Relaxed crystal structures

YNiNbO5 (Imm2), relaxed in r2SCAN+U:
{"group": "Imm2", "cell": {"a": 3.795, "b": 3.879, "c": 15.962}, "sites": [["Y", "2a", 0, 0, 0], ["Ni", "2a", 0, 0, 0.4015], ["Nb", "2a", 0, 0, 0.651], ["O", "2a", 0, 0, 0.7579], ["O", "2b", 0, 0.5, 0.1103], ["O", "2b", 0, 0.5, 0.4288], ["O", "2b", 0, 0.5, 0.6117], ["O", "2b", 0, 0.5, 0.9353]]}

YNiNbO5 (Pbam), relaxed in r2SCAN+U:
{"group": "Pbam", "cell": {"a": 7.217, "b": 8.797, "c": 6.012}, "sites": [["Y", "4g", 0.1148, 0.1633, 0], ["Nb", "4f", 0, 0.5, 0.2532], ["Ni", "4h", 0.4139, 0.3557, 0.5], ["O", "4e", 0, 0, 0.2572], ["O", "4g", 0.1671, 0.4377, 0], ["O", "4h", 0.155, 0.4261, 0.5], ["O", "8i", 0.3855, 0.2009, 0.2349]]}

YNiNbO5 (P-1), relaxed in r2SCAN+U:
{"group": "P-1", "cell": {"a": 25.436, "b": 5.691, "c": 5.263, "alpha": 89.99, "beta": 93.56, "gamma": 88}, "sites": [["Nb", "2i", -0.0001, 0.3041, 0.2506], ["O", "2i", 0.0494, 0.8982, 0.6346], ["O", "2i", 0.0494, 0.0866, 0.1351], ["O", "2i", 0.0461, 0.5614, 0.031], ["O", "2i", 0.0463, 0.425, 0.5314], ["Y", "2i", 0.0992, 0.2204, 0.8266], ["Y", "2i", 0.0993, 0.7506, 0.3233], ["O", "2i", 0.1491, 0.0727, 0.5177], ["O", "2i", 0.1496, 0.8836, 0.0151], ["O", "2i", 0.1519, 0.4106, 0.1201], ["O", "2i", 0.1528, 0.5469, 0.6177], ["Nb", "2i", 0.1981, 0.2757, 0.4003], ["Nb", "2i", 0.1992, 0.6686, 0.8956], ["O", "2i", 0.2491, 0.8707, 0.7875], ["O", "2i", 0.2465, 0.053, 0.2874], ["O", "2i", 0.245, 0.5203, 0.1698], ["O", "2i", 0.2461, 0.4019, 0.6729], ["Y", "2i", 0.2973, 0.198, 0.9867], ["Y", "2i", 0.296, 0.7195, 0.4594], ["O", "2i", 0.358, 0.132, 0.7061], ["O", "2i", 0.3552, 0.9077, 0.2223], ["O", "2i", 0.3563, 0.3875, 0.2285], ["O", "2i", 0.3619, 0.6348, 0.7058], ["Nb", "2i", 0.4087, 0.1264, 0.4173], ["Ni", "2i", 0.4033, 0.8731, 0.9046], ["Ni", "2i", 0.403, 0.3854, 0.8942], ["Ni", "2i", 0.4055, 0.6332, 0.3805], ["O", "2i", 0.4512, 0.3785, 0.5618], ["O", "2i", 0.4506, 0.6121, 0.0661], ["O", "2i", 0.4439, 0.1318, 0.1057], ["O", "2i", 0.448, 0.875, 0.5832], ["Ni", "2i", 0.4985, 0.6305, 0.7646]]}

YNiNbO5 (P21/c), relaxed in r2SCAN+U:
{"group": "P2_1/n", "cell": {"a": 7.217, "b": 5.205, "c": 10.721, "beta": 110.02}, "sites": [["Nb", "2a", 0, 0, 0], ["Nb", "2b", 0.5, 0, 0], ["O", "4e", 0.7173, 0.1189, 0.9421], ["O", "4e", 0.003, 0.7639, 0.1388], ["O", "4e", 0.0869, 0.2556, 0.1527], ["O", "4e", 0.6412, 0.1815, 0.1725], ["O", "4e", 0.6228, 0.6709, 0.0583], ["Ni", "4e", 0.8484, 0.4764, 0.1676], ["Y", "4e", 0.3868, 0.4797, 0.1672]]}

YNiNbO5 (Pbam), relaxed in r2SCAN+U:
{"group": "Pbam", "cell": {"a": 7.707, "b": 8.462, "c": 5.935}, "sites": [["Y", "4g", 0.1559, 0.3321, 0], ["Ni", "4e", 0, 0, 0.2365], ["Nb", "4h", 0.1317, 0.6518, 0.5], ["O", "4f", 0, 0.5, 0.2856], ["O", "4g", 0.1736, 0.0668, 0], ["O", "4h", 0.1465, 0.0884, 0.5], ["O", "8i", 0.1223, 0.7891, 0.2498]]}

YNiNbO5 (Pc), relaxed in r2SCAN+U:
{"group": "Pc", "cell": {"a": 25.391, "b": 5.622, "c": 5.261, "beta": 93.02}, "sites": [["Nb", "2a", 0.002, 0.3069, 0.25], ["O", "2a", 0.0499, 0.0864, 0.1455], ["O", "2a", 0.0463, 0.4375, 0.5361], ["Y", "2a", 0.1012, 0.2369, 0.8317], ["O", "2a", 0.1498, 0.0892, 0.5195], ["O", "2a", 0.1521, 0.436, 0.1318], ["Nb", "2a", 0.2, 0.3019, 0.4041], ["O", "2a", 0.2488, 0.0914, 0.2839], ["O", "2a", 0.2453, 0.432, 0.6832], ["Y", "2a", 0.3006, 0.237, 0.9754], ["O", "2a", 0.3492, 0.0891, 0.6628], ["O", "2a", 0.3515, 0.4362, 0.2752], ["Nb", "2a", 0.3993, 0.3019, 0.5473], ["O", "2a", 0.4481, 0.0914, 0.427], ["O", "2a", 0.4446, 0.432, 0.8263], ["Y", "2a", 0.4999, 0.237, 0.1185], ["O", "2a", 0.5485, 0.089, 0.8067], ["O", "2a", 0.5509, 0.4362, 0.418], ["Nb", "2a", 0.5987, 0.3004, 0.6881], ["O", "2a", 0.6472, 0.0881, 0.571], ["O", "2a", 0.6447, 0.4386, 0.9605], ["Y", "2a", 0.6979, 0.2432, 0.2587], ["O", "2a", 0.7596, 0.1116, 0.0295], ["O", "2a", 0.7581, 0.3832, 0.5252], ["Ni", "2a", 0.7989, 0.3686, 0.8605], ["Ni", "2a", 0.8044, 0.1272, 0.3706], ["O", "2a", 0.8555, 0.1255, 0.7162], ["O", "2a", 0.8559, 0.3748, 0.221], ["Ni", "2a", 0.8996, 0.1246, 0.0505], ["Ni", "2a", 0.899, 0.3751, 0.5614], ["O", "2a", 0.9488, 0.1292, 0.3931], ["O", "2a", 0.9555, 0.3871, 0.9434]]}

YNiNbO5 (P-1), relaxed in r2SCAN+U:
{"group": "P-1", "cell": {"a": 5.112, "b": 5.631, "c": 26.017, "alpha": 90.56, "beta": 91.91, "gamma": 91.01}, "sites": [["O", "2i", 0.2602, 0.0928, 0.0195], ["O", "2i", 0.7679, 0.4332, 0.0015], ["Nb", "2i", 0.0356, 0.3049, 0.0499], ["Y", "2i", 0.5348, 0.7652, 0.0507], ["O", "2i", 0.8055, 0.095, 0.081], ["O", "2i", 0.2988, 0.4407, 0.099], ["O", "2i", 0.8358, 0.5709, 0.1021], ["O", "2i", 0.3283, 0.9171, 0.1197], ["Nb", "2i", 0.0996, 0.7076, 0.1512], ["Y", "2i", 0.5995, 0.2466, 0.1501], ["O", "2i", 0.8743, 0.9188, 0.1816], ["O", "2i", 0.3654, 0.579, 0.1994], ["O", "2i", 0.9005, 0.4434, 0.203], ["O", "2i", 0.3937, 0.106, 0.2201], ["Nb", "2i", 0.1675, 0.3147, 0.2508], ["Y", "2i", 0.67, 0.7756, 0.2519], ["O", "2i", 0.9442, 0.1011, 0.2828], ["O", "2i", 0.4346, 0.4516, 0.2991], ["O", "2i", 0.9733, 0.5871, 0.3042], ["O", "2i", 0.4504, 0.9217, 0.3192], ["Nb", "2i", 0.2539, 0.699, 0.3538], ["Y", "2i", 0.7332, 0.2664, 0.3487], ["O", "2i", 0.0745, 0.878, 0.4027], ["O", "2i", 0.0699, 0.3923, 0.4012], ["O", "2i", 0.5474, 0.6048, 0.3997], ["O", "2i", 0.5805, 0.1181, 0.4155], ["Ni", "2i", 0.9191, 0.1289, 0.4531], ["Ni", "2i", 0.9021, 0.6228, 0.45], ["Ni", "2i", 0.4003, 0.3707, 0.4514], ["Ni", "2i", 0.415, 0.8729, 0.4544], ["O", "2i", 0.2416, 0.6224, 0.4982], ["O", "2i", 0.2453, 0.1289, 0.5008]]}

YNiNbO5 (Pc), relaxed in r2SCAN+U:
{"group": "Pc", "cell": {"a": 12.775, "b": 5.67, "c": 5.267, "beta": 92.38}, "sites": [["Nb", "2a", 0.004, 0.3125, 0.25], ["O", "2a", 0.0998, 0.0903, 0.1462], ["O", "2a", 0.0943, 0.4377, 0.5347], ["Y", "2a", 0.1988, 0.234, 0.8273], ["O", "2a", 0.2978, 0.0937, 0.5133], ["O", "2a", 0.3043, 0.432, 0.1167], ["Nb", "2a", 0.3964, 0.3033, 0.391], ["O", "2a", 0.4935, 0.0903, 0.2744], ["O", "2a", 0.4897, 0.4392, 0.6606], ["Y", "2a", 0.591, 0.2375, 0.9547], ["O", "2a", 0.7137, 0.1123, 0.7099], ["O", "2a", 0.7155, 0.3794, 0.203], ["Ni", "2a", 0.7905, 0.3665, 0.5409], ["Ni", "2a", 0.8053, 0.1235, 0.0433], ["O", "2a", 0.899, 0.1296, 0.3883], ["O", "2a", 0.9141, 0.3919, 0.946]]}

YNiNbO5 (P1), relaxed in r2SCAN+U:
{"group": "P1", "cell": {"a": 25.403, "b": 5.623, "c": 5.259, "alpha": 90.09, "beta": 93.02, "gamma": 88.74}, "sites": [["Nb", "1a", 0.002, 0.3067, 0.25], ["Nb", "1a", 0.0022, 0.6933, 0.7502], ["O", "1a", 0.0498, 0.0817, 0.1451], ["O", "1a", 0.0499, 0.9088, 0.6454], ["O", "1a", 0.0463, 0.4326, 0.5367], ["O", "1a", 0.0461, 0.5581, 0.0366], ["Y", "1a", 0.1014, 0.2271, 0.8318], ["Y", "1a", 0.1014, 0.7533, 0.3316], ["O", "1a", 0.1498, 0.0746, 0.5192], ["O", "1a", 0.1498, 0.8964, 0.0192], ["O", "1a", 0.152, 0.4216, 0.1323], ["O", "1a", 0.1521, 0.5492, 0.6322], ["Nb", "1a", 0.2, 0.2825, 0.4041], ["Nb", "1a", 0.2001, 0.6786, 0.9042], ["O", "1a", 0.2487, 0.0673, 0.2835], ["O", "1a", 0.2488, 0.884, 0.7835], ["O", "1a", 0.2451, 0.4075, 0.6841], ["O", "1a", 0.2451, 0.5445, 0.184], ["Y", "1a", 0.3008, 0.2076, 0.9756], ["Y", "1a", 0.3009, 0.7338, 0.4751], ["O", "1a", 0.3492, 0.055, 0.6626], ["O", "1a", 0.3492, 0.8771, 0.1623], ["O", "1a", 0.3513, 0.4022, 0.2756], ["O", "1a", 0.3514, 0.5293, 0.7752], ["Nb", "1a", 0.3993, 0.2634, 0.5476], ["Nb", "1a", 0.3995, 0.6596, 0.0469], ["O", "1a", 0.4481, 0.048, 0.4269], ["O", "1a", 0.4481, 0.8647, 0.9265], ["O", "1a", 0.4446, 0.3884, 0.8272], ["O", "1a", 0.4444, 0.5254, 0.327], ["Y", "1a", 0.5, 0.1893, 0.1205], ["Y", "1a", 0.5004, 0.7155, 0.6162], ["O", "1a", 0.5483, 0.0369, 0.8087], ["O", "1a", 0.5488, 0.8586, 0.3043], ["O", "1a", 0.5502, 0.3844, 0.4201], ["O", "1a", 0.5513, 0.5122, 0.9167], ["Nb", "1a", 0.598, 0.2461, 0.6913], ["Nb", "1a", 0.5997, 0.6461, 0.183], ["O", "1a", 0.6454, 0.0229, 0.5729], ["O", "1a", 0.649, 0.8499, 0.0698], ["O", "1a", 0.6455, 0.3774, 0.9599], ["O", "1a", 0.6438, 0.4965, 0.4576], ["Y", "1a", 0.6979, 0.1837, 0.2797], ["Y", "1a", 0.6994, 0.696, 0.7338], ["O", "1a", 0.7629, 0.1432, 0.0397], ["O", "1a", 0.7564, 0.9074, 0.5239], ["O", "1a", 0.7551, 0.4028, 0.5285], ["O", "1a", 0.7609, 0.6454, 0.0229], ["Ni", "1a", 0.8008, 0.3889, 0.8638], ["Ni", "1a", 0.7984, 0.6461, 0.3605], ["Ni", "1a", 0.8056, 0.1463, 0.3756], ["Ni", "1a", 0.803, 0.8959, 0.8681], ["O", "1a", 0.8555, 0.1391, 0.7161], ["O", "1a", 0.8556, 0.8881, 0.2193], ["O", "1a", 0.8565, 0.3893, 0.2248], ["O", "1a", 0.8554, 0.6389, 0.7193], ["Ni", "1a", 0.8996, 0.133, 0.0524], ["Ni", "1a", 0.8998, 0.884, 0.5514], ["Ni", "1a", 0.8997, 0.3847, 0.5641], ["Ni", "1a", 0.8987, 0.6354, 0.0616], ["O", "1a", 0.949, 0.1335, 0.3941], ["O", "1a", 0.9486, 0.8749, 0.8936], ["O", "1a", 0.9552, 0.3908, 0.9436], ["O", "1a", 0.9557, 0.6171, 0.4436]]}

YNiNbO5 (C2/c), relaxed in r2SCAN+U:
{"group": "C2/c", "cell": {"a": 6.778, "b": 27.607, "c": 5.128, "beta": 129.37}, "sites": [["Y", "4e", 0, 0.1033, 0.25], ["Y", "4e", 0, 0.3014, 0.25], ["Ni", "4e", 0, 0.4757, 0.25], ["Ni", "4e", 0, 0.9773, 0.25], ["Nb", "4e", 0, 0.5898, 0.25], ["Nb", "4e", 0, 0.7882, 0.25], ["O", "8f", 0.1481, 0.1682, 0.6457], ["O", "8f", 0.1534, 0.3667, 0.6539], ["O", "8f", 0.2395, 0.237, 0.2228], ["O", "8f", 0.2428, 0.4688, 0.7482], ["O", "8f", 0.2468, 0.4319, 0.2232]]}

YNiNbO5 (C2/m), relaxed in r2SCAN+U:
{"group": "C2/m", "cell": {"a": 5.298, "b": 69.03, "c": 5.137, "beta": 99.16}, "sites": [["Y", "4g", 0, 0.1113, 0], ["Y", "4g", 0, 0.1901, 0], ["Y", "4g", 0, 0.2688, 0], ["Y", "4g", 0, 0.3476, 0], ["Y", "4g", 0, 0.4268, 0], ["Ni", "2a", 0, 0, 0], ["Ni", "2d", 0, 0.5, 0.5], ["Ni", "4g", 0, 0.0415, 0], ["Ni", "4g", 0, 0.4788, 0], ["Ni", "4h", 0, 0.0215, 0.5], ["Ni", "4h", 0, 0.4589, 0.5], ["Nb", "4h", 0, 0.0676, 0.5], ["Nb", "4h", 0, 0.1471, 0.5], ["Nb", "4h", 0, 0.2259, 0.5], ["Nb", "4h", 0, 0.3046, 0.5], ["Nb", "4h", 0, 0.3834, 0.5], ["O", "4i", 0.2544, 0, 0.7533], ["O", "8j", 0.1461, 0.2437, 0.75], ["O", "8j", 0.1461, 0.3224, 0.7502], ["O", "8j", 0.1467, 0.1649, 0.7502], ["O", "8j", 0.147, 0.4008, 0.7533], ["O", "8j", 0.1544, 0.085, 0.7488], ["O", "8j", 0.2353, 0.2155, 0.2658], ["O", "8j", 0.2354, 0.2942, 0.2658], ["O", "8j", 0.2368, 0.0433, 0.74], ["O", "8j", 0.2371, 0.1369, 0.2667], ["O", "8j", 0.2389, 0.3732, 0.2662], ["O", "8j", 0.2484, 0.0595, 0.2737], ["O", "8j", 0.2494, 0.0204, 0.2475]]}
